Relaxed surfaces of LaGaO3 (Pnma)

Miller indices refer to the conventional cell with roughly a = 5.5 Å, b = 7.8 Å, c = 5.5 Å. A slab's termination, or an adsorbate's site, needn't be the most stable one. Unless it was free, the lattice is the bulk crystal's, which may come from another functional.

A (201) slab (20 Ga, 20 La and 60 O atoms), relaxed in r2SCAN:
100
Lattice="7.7815 0 0 0 12.3399 0 0 0 27.9511" pbc="T T F"
O 2.164 0.351 7.358
Ga 3.447 1.375 7.882
La 1.975 7.551 8.192
O 3.521 9.387 8.495
O 0.297 9.481 8.539
O 3.738 2.986 8.592
O 1.999 5.244 8.642
O 4.58 0.392 8.928
O 0.131 3.096 8.852
La 5.988 10.863 9.058
La 1.933 11.117 9.092
Ga 0.023 4.908 9.161
Ga 3.836 4.892 9.155
O 5.754 4.708 9.314
O 7.734 6.784 9.391
O 3.918 6.793 9.535
O 7.494 0.188 9.554
La 5.966 2.264 9.892
Ga 3.908 8.642 10.243
Ga 7.77 8.592 10.272
O 5.838 8.891 10.295
La 1.82 2.641 10.408
O 1.927 8.362 10.506
O 3.48 4.453 10.984
O 3.651 10.49 11.035
O 2.018 0.322 11.102
O 0.307 4.613 11.064
O 0.204 10.375 11.201
La 5.799 6.169 11.296
Ga 0.018 12.313 11.451
Ga 3.858 12.323 11.602
La 1.96 6.253 11.682
O 5.789 12.005 11.656
O 4.221 1.876 11.802
O 7.514 1.923 11.814
O 7.517 7.738 12.051
O 4.133 7.837 12.063
O 5.809 4.081 12.639
Ga 3.898 3.65 12.722
Ga 7.745 3.711 12.75
La 5.852 9.761 12.666
La 1.933 9.912 12.843
O 1.94 3.287 12.918
O 0.291 11.995 13.414
O 3.558 11.959 13.46
O 0.257 5.449 13.63
O 3.627 5.472 13.569
La 5.839 1.187 13.721
O 1.934 7.68 13.774
Ga 3.884 7.416 13.974
Ga 7.774 7.377 13.977
La 1.948 1.266 14.23
O 5.825 7.112 14.177
O 4.147 9.344 14.321
O 7.517 9.32 14.382
O 4.182 2.797 14.537
O 7.448 2.834 14.491
O 5.831 11.505 15.033
La 5.824 4.88 15.108
Ga 0.008 11.143 15.229
Ga 3.855 11.081 15.201
La 1.962 5.031 15.285
O 1.919 10.712 15.312
O 0.242 6.955 15.888
O 3.626 7.054 15.9
O 3.623 0.53 16.137
O 0.33 0.576 16.15
Ga 7.749 2.47 16.349
O 1.898 2.788 16.295
La 5.851 8.539 16.269
Ga 3.909 2.479 16.5
O 4.095 4.417 16.75
La 1.908 8.624 16.655
O 5.909 2.131 16.849
O 7.542 4.302 16.916
O 4.198 10.18 16.887
O 7.37 10.339 16.967
O 5.817 6.431 17.445
La 5.711 12.152 17.543
O 1.948 5.901 17.656
Ga 0.017 6.15 17.708
Ga 3.88 6.201 17.679
La 2.075 0.188 18.059
O 3.604 2.264 18.397
O 0.027 8 18.416
O 3.844 8.008 18.56
O 1.863 10.084 18.637
Ga 3.914 9.885 18.79
Ga 7.727 9.901 18.796
La 5.824 3.675 18.859
La 2.097 3.929 18.893
O 0.689 2.061 19.023
O 4.022 11.696 19.099
O 5.89 9.548 19.309
O 4.187 5.312 19.412
O 7.629 11.806 19.359
O 7.412 5.406 19.457
La 5.866 7.241 19.759
Ga 7.338 1.078 20.069
O 6.055 2.102 20.593

A (113) slab (28 Ga, 28 La and 84 O atoms), relaxed in r2SCAN with the first 56 atoms held:
140
Lattice="9.5298 0 0 0.0021 14.5642 0 0 0 28.3196" pbc="T T F"
O 1.562 7.165 12.022
O 5.872 12.058 11.982
Ga 7.942 1.031 12.079
O 5.72 4.974 12.064
Ga 3.178 8.313 12.079
O 4.794 9.462 12.135
O 0.636 11.652 12.094
O 0.484 4.568 12.175
La 0.066 9.279 12.443
La 4.83 1.975 12.497
O 8.578 13.828 12.708
O 0.028 1.889 12.844
O 8.425 6.744 12.789
Ga 1.589 3.109 12.93
Ga 6.355 10.392 12.93
O 3.15 4.33 13.017
O 4.284 14.039 13.072
O 4.132 6.955 13.153
La 7.878 4.244 13.364
La 3.114 11.504 13.418
O 2.694 1.651 13.686
O 7.916 11.321 13.725
O 6.988 1.245 13.797
Ga 4.766 5.188 13.782
O 2.544 9.131 13.767
Ga 0.002 12.47 13.782
O 1.618 13.619 13.839
O 6.838 8.725 13.878
La 6.42 13.436 14.146
La 1.654 6.131 14.201
O 5.4 3.421 14.411
O 6.382 6.046 14.548
O 5.25 10.901 14.492
Ga 7.943 7.266 14.634
Ga 3.179 14.548 14.634
O 9.504 8.486 14.72
O 1.106 3.632 14.775
O 0.956 11.112 14.856
La 9.466 1.096 15.121
La 4.702 8.401 15.067
O 4.738 0.914 15.429
O 9.048 5.807 15.389
Ga 6.354 2.062 15.486
O 7.97 3.211 15.542
O 3.812 5.401 15.501
Ga 1.59 9.344 15.486
O 8.898 13.288 15.47
O 3.662 12.882 15.582
La 3.242 3.028 15.85
La 8.008 10.288 15.904
O 2.224 7.577 16.115
O 2.072 0.493 16.196
Ga 0.001 4.141 16.337
O 3.206 10.203 16.251
Ga 4.767 11.423 16.337
O 6.328 12.643 16.423
O 3.736 8.289 7.988
O 4.139 1.221 8.08
O 7.949 13.9 8.069
Ga 6.834 12.505 8.168
O 1.433 0.872 8.332
La 3.011 13.59 8.405
O 6.917 10.836 8.724
O 2.705 11.231 8.674
O 7.255 3.234 8.823
O 5.26 13.049 8.802
Ga 4.931 7.275 8.872
Ga 9.516 14.53 8.884
La 6.257 1.254 9.065
La 1.713 8.115 9.143
O 5.197 5.529 9.294
Ga 3.227 1.911 9.513
O 6.311 8.368 9.48
Ga 7.929 9.367 9.645
O 9.469 10.483 9.588
O 1.205 5.735 9.664
La 4.585 10.366 9.823
O 0.842 13.147 9.809
La 9.296 3.429 9.97
O 4.695 2.981 10.244
Ga 6.334 4.271 10.189
Ga 1.554 11.337 10.192
O 8.847 0.893 10.325
O 9.044 7.955 10.284
O 3.556 0.316 10.539
O 3.787 7.466 10.459
O 7.942 5.284 10.564
O 2.027 2.65 10.75
La 3.215 5.115 10.8
O 2.245 9.647 10.929
O 3.28 12.287 11.042
La 8.108 12.272 10.988
O 6.284 0.08 11.19
Ga 9.508 6.264 11.159
Ga 4.743 13.492 11.323
O 7.48 9.953 11.404
O 7.21 2.723 11.487
La 1.492 0.07 11.779
La 6.326 7.288 11.777
O 7.485 7.859 16.478
O 7.286 0.763 16.555
La 6.44 5.26 16.8
O 5.889 9.906 17.036
O 5.424 3.162 17.116
O 1.672 5.046 17.161
Ga 3.085 6.34 17.166
O 0.583 9.4 17.192
La 1.673 12.605 17.231
Ga 7.964 13.515 17.197
O 0.491 2.479 17.349
O 4.838 7.094 17.342
O 8.507 4.742 17.789
O 8.634 11.756 17.768
La 4.779 14.502 17.81
Ga 1.645 1.013 17.944
La 9.457 7.065 17.913
O 9.529 14.458 17.971
O 3.058 2.304 18.213
Ga 6.485 8.414 18.16
O 4.324 11.85 18.184
La 3.177 9.413 18.516
O 2.625 14.134 18.628
Ga 9.497 10.366 18.683
O 6.906 13.659 18.841
La 7.912 1.532 18.866
O 7.017 6.783 18.88
O 2.675 7.061 18.905
Ga 4.858 3.085 18.981
O 7.958 9.461 19.027
La 6.379 11.433 19.075
La 1.519 4.062 19.321
O 1.552 10.922 19.274
O 5.628 1.495 19.384
O 6.323 4.392 19.598
O 5.205 8.948 19.551
O 3.788 4.429 19.705
Ga 8.12 4.722 19.682
O 0.013 5.863 19.94
La 4.942 6.429 19.897
O 8.991 3.104 20.14

A (312) slab (28 Ga, 28 La and 84 O atoms), relaxed in r2SCAN with the first 56 atoms held:
140
Lattice="11.0145 0 0 -2.7888 14.3195 0 0 0 26.732" pbc="T T F"
La 8.186 4.816 11.417
O 5.577 5.085 11.399
O 0.329 4.836 11.474
La 2.79 4.751 11.599
O -1.602 11.776 11.725
O 1.186 12.168 11.739
O 6.646 12.195 11.661
Ga -0.02 10.599 11.867
Ga 5.488 10.599 11.867
O -1.226 9.029 11.995
O 1.563 9.421 12.009
La -0.041 2.126 12.134
O 4.329 9.002 12.073
O 8.187 1.793 12.335
O 2.42 2.042 12.26
La 5.578 2.062 12.317
O 7.072 9.519 12.363
Ga 2.739 7.949 12.616
Ga 8.246 7.949 12.616
O 9.42 6.378 12.87
La -0.1 13.836 12.916
O -2.709 14.105 12.898
O 3.058 13.856 12.973
La 5.518 13.772 13.099
O 3.915 6.476 13.224
O 1.149 6.896 13.16
O 6.703 6.869 13.238
Ga -0.01 5.299 13.366
Ga 5.497 5.299 13.366
O 4.291 3.73 13.494
O 7.08 4.122 13.508
O 9.846 3.703 13.572
La 2.688 11.146 13.633
O -0.099 10.813 13.834
O 5.148 11.062 13.759
La 8.306 11.082 13.816
O 1.574 4.22 13.862
Ga 2.749 2.65 14.116
Ga 8.256 2.65 14.116
O 3.923 1.079 14.369
La 5.417 8.536 14.415
O 2.808 8.805 14.397
O 8.575 8.557 14.472
La 0.021 8.472 14.598
O 9.432 1.177 14.723
O 1.206 1.569 14.737
O 6.666 1.596 14.659
Ga 0 0 14.865
Ga 5.507 0 14.865
O 7.02 12.75 14.993
O -1.207 13.142 15.007
La 8.205 5.847 15.133
O 1.56 12.723 15.071
O 5.418 5.514 15.333
O -0.349 5.762 15.258
La 2.809 5.783 15.315
O 5.155 3.293 7.845
O 4.846 11.011 7.779
La 2.884 3.641 8.088
Ga 5.43 9.392 8.288
O 9.299 8.442 8.45
Ga -0.085 9.033 8.42
O 3.091 1.037 8.495
O 6.762 8.18 8.475
O 1.495 8.31 8.475
La 5.399 1.186 8.755
O 1.419 5.406 8.783
Ga 8.182 6.911 8.943
O 3.98 8.374 8.909
Ga 2.703 6.88 8.986
O 4.058 5.56 9.096
O 7.028 5.485 9.216
O 2.219 12.646 9.204
O 8.161 12.303 9.335
La 5.721 12.58 9.338
La -0.084 12.969 9.289
Ga 5.614 4.293 9.429
O 9.749 5.834 9.478
O 0.033 10.478 9.538
Ga -0.045 4.341 9.663
O 1.312 2.938 9.789
La 2.718 10.245 9.843
O 5.863 10.18 10.033
O 6.753 2.736 10.137
O 7.06 0.068 10.188
O 4.007 3.057 10.218
O 9.554 3.134 10.241
La 8.245 10.056 10.173
Ga 2.666 1.62 10.374
O 9.712 0.345 10.487
Ga 8.332 1.632 10.454
La 5.502 7.332 10.649
O 1.583 0.03 10.688
O 7.977 7.442 10.78
O 4.315 0.451 10.868
O 2.496 7.078 10.858
La 0.014 7.246 10.975
Ga 2.729 13.259 11.048
Ga 8.193 13.294 11.069
O 3.94 11.747 11.246
O 4.27 13.169 15.357
Ga -0.056 11.668 15.673
Ga 5.483 11.748 15.742
O 8.384 3.596 15.785
O 6.626 10.175 15.828
O 3.087 3.223 15.932
La -0.083 3.199 16.023
O -1.665 10.626 16.015
O 1.278 10.293 16.161
La 5.604 3.182 16.286
Ga 2.663 8.986 16.289
O 1.429 7.512 16.446
O 6.961 7.593 16.446
Ga 8.314 9.041 16.387
O 3.894 10.539 16.522
O 4.216 7.837 16.556
La 2.661 0.655 16.725
O -0.001 0.097 16.836
O 5.144 0.308 16.78
La 8.429 0.628 16.948
O -1.315 7.749 16.873
Ga -0.007 6.309 17.043
O 1.275 4.887 17.235
La 2.413 12.371 17.243
Ga 5.432 6.307 17.271
La 8.276 12.211 17.377
O 0.04 12.594 17.406
O 4.131 4.991 17.62
O 7.016 5.128 17.588
O 5.902 12.347 17.57
Ga 8.362 3.714 17.735
O 9.727 2.429 17.781
Ga 2.715 3.85 17.778
O 7.066 2.332 17.855
O 9.605 5.305 17.925
La 5.607 9.432 17.966
O 7.875 9.524 18.233
O 2.506 2.201 18.386
La 8.124 7.002 18.637
O 5.836 7.335 18.852

A (201) slab (20 Ga, 20 La and 60 O atoms), relaxed in r2SCAN with the first 36 atoms held:
100
Lattice="7.7815 0 0 0 12.3399 0 0 0 27.9925" pbc="T T F"
O 4.18 6.849 11.867
O 7.493 6.849 11.867
O 4.18 0.449 11.982
O 7.493 0.449 11.982
O 5.836 9.006 12.529
La 5.836 2.396 12.571
La 1.945 2.548 12.744
Ga 0 8.642 12.658
Ga 3.891 8.642 12.658
O 1.945 8.278 12.786
O 0.289 4.494 13.333
O 3.602 4.494 13.333
O 0.289 10.434 13.448
O 3.602 10.434 13.448
O 1.945 0.322 13.676
La 5.836 6.146 13.776
Ga 0 0 13.889
Ga 3.891 0 13.889
La 1.945 6.193 14.002
O 5.836 12.018 14.102
O 4.18 1.906 14.33
O 7.493 1.906 14.33
O 4.18 7.846 14.444
O 7.493 7.846 14.444
O 5.836 4.062 14.991
La 5.836 9.792 15.033
Ga 0 3.698 15.12
Ga 3.891 3.698 15.12
O 1.945 3.334 15.248
La 1.945 9.944 15.207
O 0.289 11.891 15.795
O 3.602 11.891 15.795
O 0.289 5.491 15.91
O 3.602 5.491 15.91
O 1.945 7.718 16.138
La 5.836 1.203 16.238
La 1.945 0.185 8.117
O 0.358 2.111 8.44
O 3.533 2.111 8.44
O 1.945 10.231 8.609
O 0.1 8.017 8.742
O 3.79 8.017 8.742
La 5.836 3.584 9.008
Ga 0.03 9.844 9.08
Ga 3.86 9.844 9.08
La 1.945 3.679 9.24
O 5.836 9.752 9.238
O 4.214 5.176 9.434
O 7.459 5.176 9.434
O 3.911 11.778 9.388
O 7.761 11.778 9.388
La 5.836 7.29 9.782
La 1.945 7.562 10.113
Ga 3.924 1.244 10.164
Ga 7.748 1.244 10.164
O 5.836 1.583 10.189
O 1.945 1.032 10.42
O 0.334 9.532 10.961
O 3.557 9.532 10.961
O 0.246 3.025 11.076
O 3.645 3.025 11.076
O 1.945 5.269 11.174
La 5.836 11.102 11.211
Ga 3.916 4.988 11.366
Ga 7.757 4.988 11.366
La 1.945 11.193 11.526
O 5.836 4.612 11.687
Ga 3.895 7.402 16.284
Ga 7.777 7.402 16.284
La 1.945 1.175 16.417
O 5.836 7.063 16.592
O 4.1 9.273 16.813
O 7.572 9.273 16.813
O 4.22 2.967 16.925
O 7.453 2.967 16.925
O 5.836 11.347 17.371
La 5.836 4.831 17.452
La 1.945 4.842 17.569
O 1.945 10.801 17.642
Ga 0.029 11.105 17.61
Ga 3.862 11.105 17.61
O 3.902 0.599 18.39
O 7.77 0.599 18.39
O 0.231 7.08 18.357
O 3.66 7.08 18.357
O 1.945 2.614 18.528
La 5.836 8.639 18.608
Ga 3.923 2.469 18.739
Ga 7.75 2.469 18.739
La 1.945 8.765 18.739
O 3.963 4.37 19.172
O 7.709 4.37 19.172
O 5.836 2.184 19.254
O 4.232 10.259 19.363
O 7.44 10.259 19.363
La 5.836 12.131 19.671
Ga 0.033 6.038 19.889
Ga 3.858 6.038 19.889
O 5.836 6.504 20.052
O 1.945 6.391 20.316

A (231) slab (24 Ga, 24 La and 72 O atoms), relaxed in r2SCAN with the first 49 atoms held:
120
Lattice="11.0145 0 0 2.7907 12.0202 0 0 0 27.805" pbc="T T F"
Ga 2.759 0.638 11.745
Ga 8.266 0.638 11.745
O 7.129 8.825 12.037
La 11.066 2.447 12.128
O 12.588 8.88 12.098
O 8.605 2.516 12.264
La 5.447 2.576 12.273
O 9.871 8.32 12.347
O 4.362 8.676 12.434
O 2.838 2.46 12.517
Ga 2.769 4.432 12.638
Ga 8.276 4.432 12.638
O 1.176 0.188 12.842
O 2.7 6.405 12.759
O 6.681 0.545 12.929
O 7.948 6.349 13.012
La 11.106 6.289 13.002
La 5.487 6.417 13.147
O 9.424 0.039 13.239
O 6.755 12.005 13.177
Ga 2.78 8.226 13.531
Ga 8.287 8.226 13.531
O 4.359 4.393 13.823
O 9.819 4.448 13.884
La 11.087 10.036 13.914
O 8.626 10.104 14.049
O 7.102 3.887 14.132
La 5.468 10.164 14.059
O 1.593 4.244 14.219
O 2.859 10.048 14.303
Ga 0 0 14.424
Ga 5.507 0 14.424
O 10.946 1.972 14.545
O 12.212 7.776 14.628
O 6.703 8.133 14.715
O 5.179 1.916 14.798
La 8.337 1.857 14.788
La 2.718 1.985 14.933
O 3.986 7.573 14.963
O 9.446 7.627 15.025
Ga 5.518 3.794 15.316
Ga 11.025 3.794 15.316
O 4.381 11.981 15.608
O 7.05 0.015 15.67
La 8.318 5.603 15.7
La 2.699 5.732 15.845
O 5.857 5.672 15.835
O 7.124 11.475 15.918
O 12.629 11.832 16.005
O 9.622 0.95 7.955
O 8.691 11.777 8.615
La 10.969 11.301 8.733
O 5.257 3.184 8.97
O 1.835 5.269 8.953
O 7.241 5.358 8.997
Ga 10.831 1.493 9.152
Ga 5.562 1.384 9.259
O 10.667 3.381 9.28
La 2.85 3.304 9.463
La 8.257 3.4 9.526
O 12.215 9.475 9.499
O 3.976 8.979 9.772
O 9.235 9.047 9.81
Ga 5.719 5.129 10.041
Ga 11.261 5.065 9.982
O 1.442 1.42 10.099
La 2.651 7.196 10.241
O 7.155 1.468 10.29
O 11.201 6.897 10.49
La 8.306 7.084 10.488
O 9.902 0.722 10.63
O 4.28 1.178 10.636
O 5.72 6.957 10.659
Ga 10.916 8.896 10.749
O 4.041 4.731 10.912
Ga 5.44 8.896 10.918
O 9.474 4.95 11.055
La 2.897 10.645 11.125
O 5.554 10.821 11.055
La 8.197 10.83 11.232
O 10.652 10.87 11.211
O 1.233 4.396 11.478
O 6.721 4.381 11.468
O 11.089 5.64 16.073
Ga 5.54 7.582 16.186
O 9.426 3.446 16.317
Ga 11.012 7.616 16.286
O 3.932 3.78 16.448
O 11.068 9.57 16.416
O 5.109 9.423 16.586
La 2.708 9.583 16.67
La 8.366 9.581 16.674
O 1.227 3.287 16.907
O 6.698 3.09 16.995
Ga 10.918 11.478 17.074
Ga 5.424 11.354 17.226
O 7.128 7.623 17.331
O 12.661 7.434 17.392
O 2.882 1.309 17.568
La 5.383 0.97 17.745
La 11.058 1.199 17.66
O 4.416 6.854 17.687
O 8.553 1.141 17.866
Ga 8.47 3.024 17.913
Ga 2.977 3.177 17.982
O 9.797 7.161 17.982
O 9.445 11.093 18.136
O 3.711 11.141 18.159
O 8.124 4.956 18.265
La 5.64 4.883 18.399
La 10.987 4.996 18.384
O 6.672 10.673 18.452
O 2.419 5.049 18.636
Ga 8.135 6.813 18.702
Ga 2.834 6.897 18.752
O 4.523 3.009 19.023
O 10.073 3.057 18.962
La 5.488 8.805 19.23
O 3.363 8.179 19.842
O 6.806 6.953 19.905

A (230) slab (24 Ga, 24 La and 72 O atoms), relaxed in r2SCAN with the first 50 atoms held:
120
Lattice="5.5228 0 0 0 22.6848 0 0 0 28.25" pbc="T T F"
La 0.029 7.257 11.843
La 2.732 18.6 11.843
O 1.252 9.38 12.118
O 1.509 20.723 12.118
Ga 0 4.003 12.238
Ga 2.761 15.345 12.238
O 4.014 9.967 12.358
O 4.271 21.31 12.358
La 5.493 0.748 12.633
La 2.791 12.09 12.633
O 2.378 0.632 12.742
O 0.383 11.975 12.742
O 4.014 2.899 12.881
O 4.271 14.242 12.881
Ga 2.761 8.673 13.181
Ga 0 20.016 13.181
O 1.252 3.105 13.481
O 1.509 14.447 13.481
O 5.14 5.372 13.621
O 3.144 16.714 13.621
La 2.732 5.256 13.73
La 0.029 16.598 13.73
O 1.509 7.379 14.005
O 1.252 18.721 14.005
Ga 2.761 2.001 14.125
Ga 0 13.344 14.125
O 4.271 7.966 14.245
O 4.014 19.308 14.245
La 5.493 10.089 14.52
La 2.791 21.431 14.52
O 2.378 9.973 14.629
O 0.383 21.316 14.629
O 4.271 0.898 14.769
O 4.014 12.24 14.769
Ga 0 6.672 15.069
Ga 2.761 18.014 15.069
O 1.509 1.103 15.369
O 1.252 12.446 15.369
O 3.144 3.37 15.508
O 5.14 14.713 15.508
La 0.029 3.255 15.617
La 2.732 14.597 15.617
O 1.252 5.378 15.892
O 1.509 16.72 15.892
Ga 0 0 16.012
Ga 2.761 11.342 16.012
O 4.014 5.965 16.132
O 4.271 17.307 16.132
La 2.791 8.088 16.407
La 5.493 19.43 16.407
O 1.818 20.518 7.728
O 5.11 0.118 8.115
La 2.838 22.645 8.117
O 3.211 13.813 8.293
O 1.869 1.962 8.672
Ga 2.775 19.325 8.664
La 2.71 15.923 8.888
O 4.13 18.118 8.86
O 0.417 15.773 9.137
Ga 0.255 1.255 9.419
O 1.979 7.126 9.428
Ga 2.792 12.631 9.544
O 1.464 18.422 9.68
La 0.145 20.577 9.835
O 3.316 20.662 9.924
La 2.787 9.167 9.982
O 5.054 9.079 10.075
O 1.584 11.353 10.101
Ga 5.489 17.292 10.235
O 1.283 22.579 10.297
O 3.985 0.688 10.468
Ga 2.739 5.984 10.543
O 4.285 11.983 10.467
La 2.773 2.705 10.756
La 5.483 14.102 10.781
O 0.336 2.539 10.895
O 4.119 4.854 10.896
O 2.34 13.967 10.877
O 3.963 16.214 10.946
Ga 5.505 10.597 11.149
Ga 2.815 22.009 11.322
O 1.42 5.126 11.579
O 1.246 16.462 11.634
O 5.116 18.699 11.646
O 3.191 7.324 11.837
O 0.43 8.021 16.413
O 2.354 19.331 16.604
O 4.007 21.568 16.616
O 4.182 10.219 16.671
Ga 0.053 16.021 16.928
Ga 2.744 4.748 17.101
O 1.202 21.816 17.304
O 5.101 1.378 17.373
O 1.357 10.491 17.354
O 3.097 12.806 17.355
La 2.722 1.243 17.469
La 0.011 12.64 17.494
Ga 5.501 9.361 17.707
O 1.524 3.362 17.783
O 1.224 14.657 17.782
O 4.044 15.451 17.953
Ga 2.728 20.737 18.015
O 4.346 3.992 18.149
O 2.292 6.266 18.175
La 0.026 6.178 18.268
O 0.554 17.368 18.326
La 2.906 17.453 18.415
O 4.226 19.608 18.57
Ga 0.03 2.714 18.706
O 4.741 8.219 18.822
Ga 3.016 14.09 18.831
O 3.178 22.256 19.113
O 1.368 19.911 19.39
La 5.471 22.107 19.362
O 4.63 13.382 19.579
Ga 0.014 18.704 19.586
O 0.449 1.532 19.958
O 2.348 15.227 20.135
La 0.076 15.385 20.133
O 4.58 17.512 20.522
